Relaxed structures from a DFT study of the Σ7 (21-30)[0001] symmetric tilt grain boundary in hcp Ti

They can include metastable forms and reference structures, such as a clean host or a free molecule. Learned potentials proposed many of the starting structures, and made any amorphous part.

The cleaved cell (Ti58, net moment 8.6 μB), relaxed in r2SCAN under constraints:
58
Lattice="4.6383 0 0 0 7.7672 0 0 0 40.7943" pbc="T T F"
Ti 1.16 5.035 6.952
Ti 3.479 2.543 7.468
Ti 1.16 0.482 7.838
Ti 3.479 5.027 8.49
Ti 1.16 3.306 8.824
Ti 3.479 0.082 9.295
Ti 1.16 6.147 9.663
Ti 3.479 2.784 10.345
Ti 1.16 1.084 10.662
Ti 3.479 5.59 11.227
Ti 1.16 3.902 11.665
Ti 3.479 0.558 12.247
Ti 1.16 6.644 12.555
Ti 3.479 3.33 13.251
Ti 1.16 1.674 13.563
Ti 3.479 6.069 14.069
Ti 1.16 4.473 14.597
Ti 3.479 1.105 15.189
Ti 1.16 7.17 15.363
Ti 3.479 3.81 16.181
Ti 1.16 2.254 16.51
Ti 3.479 6.53 16.818
Ti 1.16 4.987 17.823
Ti 3.479 1.463 18.003
Ti 1.16 7.706 18.106
Ti 3.479 3.912 19.327
Ti 1.16 2.519 19.404
Ti 3.479 6.514 19.471
Ti 1.16 0.019 20.813
Ti 3.479 1.424 20.813
Ti 1.16 5.091 20.813
Ti 1.16 2.519 22.222
Ti 3.479 6.514 22.155
Ti 3.479 3.912 22.299
Ti 1.16 7.706 23.52
Ti 3.479 1.463 23.623
Ti 1.16 4.987 23.803
Ti 3.479 6.53 24.809
Ti 1.16 2.254 25.116
Ti 3.479 3.81 25.445
Ti 1.16 7.17 26.263
Ti 3.479 1.105 26.437
Ti 1.16 4.473 27.03
Ti 3.479 6.069 27.557
Ti 1.16 1.662 28.053
Ti 3.479 3.305 28.344
Ti 1.16 6.652 29.11
Ti 3.479 0.581 29.377
Ti 1.16 3.834 29.911
Ti 3.479 5.477 30.352
Ti 1.16 1.164 31.119
Ti 3.479 2.859 31.291
Ti 1.16 6.064 31.827
Ti 3.479 7.661 32.112
Ti 1.16 3.377 32.848
Ti 3.479 5.246 33.259
Ti 3.479 1.938 33.842
Ti 1.16 7.735 33.769
